Relaxed surfaces of Cr8Se13 (P3)

Miller indices refer to the conventional cell with roughly a = 12.9 Å, c = 6.0 Å. A slab's termination, or an adsorbate's site, needn't be the most stable one. Unless it was free, the lattice is the bulk crystal's, which may come from another functional.

A (0001) slab with H added as an adsorbate (32 Cr, 1 H and 52 Se atoms, net moment 37 μB), relaxed in RPBE with the first 42 atoms held:
85
Lattice="13.2124 0 0 -6.6062 11.4423 0 0 0 24.5518" pbc="T T F"
Cr 1.008 3.531 6.25
Cr -4.053 8.804 6.25
Cr 3.044 10.55 6.25
Se 11.24 0.621 7.275
Se 1.524 1.398 7.275
Se -1.092 4.128 7.309
Se 2.579 5.033 7.325
Se -3.537 6.693 7.325
Se 3.577 8.433 7.309
Se 7.055 9.423 7.275
Se -2.485 10.324 7.309
Se 0.958 11.159 7.325
Se 5.052 2.354 7.417
Se 8.648 3.198 7.417
Se 6.119 5.89 7.417
Se 0 7.628 7.469
Cr 0 0 8.823
Cr 3.566 0.889 8.83
Cr 7.042 1.817 8.825
Cr 10.659 2.644 8.83
Cr 1.01 3.487 8.83
Cr 4.659 4.435 8.825
Cr 8.117 5.19 8.825
Cr -1.536 6.172 8.838
Cr 2.029 7.027 8.838
Cr 5.593 7.909 8.83
Cr -4.091 8.824 8.83
Cr -0.493 9.686 8.838
Cr 3.081 10.573 8.83
Se 5.565 0.293 10.176
Se 10.176 4.673 10.176
Se 4.077 6.476 10.176
Se 9.139 1.158 10.26
Se -0.517 2.049 10.285
Se 3.04 2.949 10.26
Se 6.606 3.814 10.259
Se 0.515 5.55 10.269
Se 7.64 7.335 10.26
Se -2.057 8.221 10.269
Se 1.542 9.114 10.269
Se 5.09 9.97 10.285
Se -4.573 10.866 10.285
Cr 1.001 3.496 11.82
Cr -4.064 8.811 11.82
Cr 3.07 10.571 11.815
Se -0.046 7.639 13.167
Se 11.164 0.598 13.268
Se 1.534 1.473 13.269
Se 5.183 2.282 13.326
Se 8.628 3.318 13.304
Se -1.011 4.108 13.346
Se 2.471 4.941 13.349
Se 3.543 8.532 13.343
Se 7.125 9.4 13.259
Se -2.545 10.253 13.346
Se 1.091 11.115 13.347
Se 5.991 5.84 13.384
Se -3.571 6.828 13.36
Cr -0.003 0.011 14.713
Cr 7.296 1.827 14.742
Cr 4.593 4.143 14.721
Cr 1.758 7.109 14.689
Cr 3.554 0.969 14.774
Cr 10.55 2.603 14.755
Cr 0.974 3.43 14.806
Cr 7.998 5.335 14.757
Cr -1.415 6.298 14.757
Cr 5.755 7.975 14.756
Cr -4.107 8.874 14.828
Cr -0.464 9.513 14.757
Cr 3.135 10.59 14.804
Se 3.998 6.44 15.888
Se 5.652 0.249 15.961
Se 10.175 4.761 15.983
Se -0.593 2.025 16.18
Se 3.015 2.905 16.236
Se 6.604 3.79 16.171
Se 0.489 5.558 16.178
Se 7.636 7.376 16.242
Se -2.042 8.239 16.203
Se 1.545 9.092 16.177
Se 5.143 9.967 16.205
Se -4.573 10.936 16.193
Se 9.183 1.159 16.254
H 3.87 6.519 17.375

A (0001) slab (32 Cr and 52 Se atoms, net moment 36.3 μB), relaxed in RPBE with the first 42 atoms held:
84
Lattice="13.2124 0 0 -6.6062 11.4423 0 0 0 24.5518" pbc="T T F"
Cr 1.008 3.531 6.25
Cr -4.053 8.804 6.25
Cr 3.044 10.55 6.25
Se 11.24 0.621 7.275
Se 1.524 1.398 7.275
Se -1.092 4.128 7.309
Se 2.579 5.033 7.325
Se -3.537 6.693 7.325
Se 3.577 8.433 7.309
Se 7.055 9.423 7.275
Se -2.485 10.324 7.309
Se 0.958 11.159 7.325
Se 5.052 2.354 7.417
Se 8.648 3.198 7.417
Se 6.119 5.89 7.417
Se 0 7.628 7.469
Cr 0 0 8.823
Cr 3.566 0.889 8.83
Cr 7.042 1.817 8.825
Cr 10.659 2.644 8.83
Cr 1.01 3.487 8.83
Cr 4.659 4.435 8.825
Cr 8.117 5.19 8.825
Cr -1.536 6.172 8.838
Cr 2.029 7.027 8.838
Cr 5.593 7.909 8.83
Cr -4.091 8.824 8.83
Cr -0.493 9.686 8.838
Cr 3.081 10.573 8.83
Se 5.565 0.293 10.176
Se 10.176 4.673 10.176
Se 4.077 6.476 10.176
Se 9.139 1.158 10.26
Se -0.517 2.049 10.285
Se 3.04 2.949 10.26
Se 6.606 3.814 10.259
Se 0.515 5.55 10.269
Se 7.64 7.335 10.26
Se -2.057 8.221 10.269
Se 1.542 9.114 10.269
Se 5.09 9.97 10.285
Se -4.573 10.866 10.285
Cr 1.008 3.499 11.816
Cr -4.077 8.819 11.815
Cr 3.072 10.564 11.816
Se 0.001 7.628 13.182
Se 11.168 0.6 13.257
Se 1.543 1.469 13.256
Se 5.181 2.305 13.319
Se 8.632 3.322 13.315
Se 2.475 4.939 13.347
Se 6.02 5.808 13.33
Se 3.551 8.526 13.347
Se 7.108 9.375 13.253
Se -2.548 10.254 13.348
Se 1.092 11.111 13.349
Se -0.998 4.108 13.35
Se -3.562 6.83 13.35
Cr 0 0.002 14.695
Cr 7.279 1.837 14.74
Cr 4.565 4.221 14.742
Cr 7.988 5.365 14.746
Cr -1.387 6.307 14.743
Cr 1.851 7.084 14.743
Cr -0.45 9.494 14.742
Cr 3.574 1.009 14.756
Cr 10.558 2.587 14.761
Cr 0.992 3.424 14.795
Cr 5.7 7.857 14.762
Cr -4.139 8.872 14.792
Cr 3.144 10.589 14.801
Se 5.652 0.251 15.949
Se 4.004 6.425 15.944
Se 10.177 4.766 15.953
Se 9.183 1.158 16.25
Se -0.576 2.018 16.172
Se 3.018 2.912 16.246
Se 6.609 3.81 16.163
Se 0.502 5.548 16.181
Se 7.624 7.371 16.243
Se -2.05 8.242 16.181
Se 1.555 9.095 16.182
Se 5.147 9.94 16.175
Se -4.568 10.935 16.167

A (0001) slab with OH added as an adsorbate (32 Cr, 1 H, 1 O and 52 Se atoms, net moment 37.4 μB), relaxed in RPBE with the first 42 atoms held:
86
Lattice="13.2124 0 0 -6.6062 11.4423 0 0 0 24.5518" pbc="T T F"
Se 6.606 3.814 5.817
Se 9.148 1.161 5.896
Se -0.532 2.024 5.884
Se 3.038 2.939 5.896
Se 0.515 5.52 5.856
Se 7.632 7.342 5.896
Se -2.083 8.236 5.856
Se 1.568 9.129 5.856
Se 5.119 9.97 5.884
Se -4.587 10.891 5.884
Se 5.592 0.274 6.083
Se 10.179 4.706 6.083
Se 4.047 6.462 6.083
Cr -1.421 6.266 7.24
Cr 1.89 7.079 7.24
Cr -0.469 9.54 7.24
Cr 3.511 0.942 7.314
Cr 7.14 1.887 7.318
Cr 10.641 2.57 7.314
Cr 1.001 3.445 7.302
Cr 4.671 4.315 7.318
Cr 8.008 5.24 7.318
Cr 5.667 7.93 7.314
Cr -4.123 8.853 7.302
Cr 3.122 10.587 7.302
Cr 0 0 7.364
Se 5.056 2.35 8.728
Se 8.65 3.204 8.728
Se 6.113 5.889 8.728
Se 0 7.628 8.674
Se 11.181 0.589 8.805
Se 1.526 1.464 8.805
Se -1.018 4.109 8.781
Se 2.522 4.962 8.765
Se -3.57 6.777 8.765
Se 3.557 8.506 8.781
Se 7.112 9.389 8.805
Se -2.538 10.27 8.781
Se 1.048 11.145 8.765
Cr 1.014 3.494 10.285
Cr -4.087 8.817 10.285
Cr 3.073 10.573 10.285
Se 9.127 1.171 11.817
Se -0.505 2.069 11.842
Se 6.598 3.831 11.801
Se 0.522 5.535 11.842
Se -2.077 8.215 11.842
Se 1.54 9.111 11.809
Se 5.085 9.966 11.796
Se -4.553 10.84 11.841
Se 5.578 0.308 11.914
Se 3.038 2.96 11.856
Se 10.162 4.671 11.894
Se 4.086 6.476 11.904
Se 7.656 7.331 11.859
Cr 7.045 1.872 13.247
Cr 10.613 2.65 13.243
Cr 1.023 3.505 13.233
Cr -1.529 6.155 13.21
Cr 2.031 7.047 13.217
Cr 5.606 7.893 13.238
Cr -4.082 8.803 13.235
Cr -0.504 9.67 13.208
Cr 3.053 10.58 13.185
Cr 3.596 0.915 13.252
Cr 4.681 4.435 13.258
Cr 8.097 5.166 13.257
Cr 6.597 11.427 13.261
Se -0.002 7.626 14.586
Se 5.062 2.37 14.68
Se 8.638 3.203 14.69
Se 6.121 5.895 14.676
Se 3.567 8.511 14.717
Se 1.009 11.16 14.652
Se 11.187 0.58 14.769
Se 1.524 1.398 14.814
Se -1.103 4.125 14.775
Se 2.587 5.043 14.756
Se -3.528 6.668 14.76
Se 7.054 9.418 14.821
Se -2.481 10.323 14.78
Cr 1.005 3.534 15.802
Cr -4.048 8.789 15.802
Cr 3.011 10.558 15.932
O 2.474 10.7 17.638
H 1.569 10.933 17.904

A (0001) slab (32 Cr and 52 Se atoms, net moment 36.4 μB), relaxed in RPBE with the first 42 atoms held:
84
Lattice="13.2124 0 0 -6.6062 11.4423 0 0 0 24.5518" pbc="T T F"
Se 6.606 3.814 5.817
Se 9.148 1.161 5.896
Se -0.532 2.024 5.884
Se 3.038 2.939 5.896
Se 0.515 5.52 5.856
Se 7.632 7.342 5.896
Se -2.083 8.236 5.856
Se 1.568 9.129 5.856
Se 5.119 9.97 5.884
Se -4.587 10.891 5.884
Se 5.592 0.274 6.083
Se 10.179 4.706 6.083
Se 4.047 6.462 6.083
Cr -1.421 6.266 7.24
Cr 1.89 7.079 7.24
Cr -0.469 9.54 7.24
Cr 3.511 0.942 7.314
Cr 7.14 1.887 7.318
Cr 10.641 2.57 7.314
Cr 1.001 3.445 7.302
Cr 4.671 4.315 7.318
Cr 8.008 5.24 7.318
Cr 5.667 7.93 7.314
Cr -4.123 8.853 7.302
Cr 3.122 10.587 7.302
Cr 0 0 7.364
Se 5.056 2.35 8.728
Se 8.65 3.204 8.728
Se 6.113 5.889 8.728
Se 0 7.628 8.674
Se 11.181 0.589 8.805
Se 1.526 1.464 8.805
Se -1.018 4.109 8.781
Se 2.522 4.962 8.765
Se -3.57 6.777 8.765
Se 3.557 8.506 8.781
Se 7.112 9.389 8.805
Se -2.538 10.27 8.781
Se 1.048 11.145 8.765
Cr 1.014 3.494 10.285
Cr -4.087 8.817 10.285
Cr 3.073 10.573 10.285
Se -0.505 2.071 11.84
Se 6.607 3.814 11.812
Se 0.523 5.535 11.839
Se -2.074 8.222 11.838
Se 1.55 9.127 11.838
Se 5.064 9.969 11.84
Se -4.559 10.843 11.839
Se 5.568 0.305 11.888
Se 9.127 1.15 11.854
Se 3.039 2.962 11.851
Se 10.165 4.67 11.889
Se 4.085 6.466 11.891
Se 7.653 7.329 11.854
Cr 3.599 0.916 13.244
Cr 10.621 2.659 13.245
Cr 1.024 3.504 13.231
Cr -1.528 6.16 13.207
Cr 2.035 7.04 13.208
Cr 5.599 7.867 13.246
Cr -4.083 8.803 13.232
Cr -0.509 9.687 13.208
Cr 3.058 10.576 13.233
Cr 0 0 13.269
Cr 7.029 1.838 13.26
Cr 4.685 4.431 13.253
Cr 8.105 5.168 13.255
Se -0.001 7.629 14.577
Se 5.055 2.367 14.683
Se 8.634 3.195 14.682
Se 6.128 5.878 14.68
Se 11.23 0.631 14.809
Se 1.538 1.401 14.81
Se -1.096 4.134 14.772
Se 2.593 5.051 14.755
Se -3.527 6.671 14.756
Se 3.575 8.424 14.772
Se 7.051 9.41 14.81
Se -2.479 10.326 14.773
Se 0.935 11.162 14.753
Cr 1.014 3.541 15.799
Cr -4.047 8.792 15.8
Cr 3.033 10.549 15.801
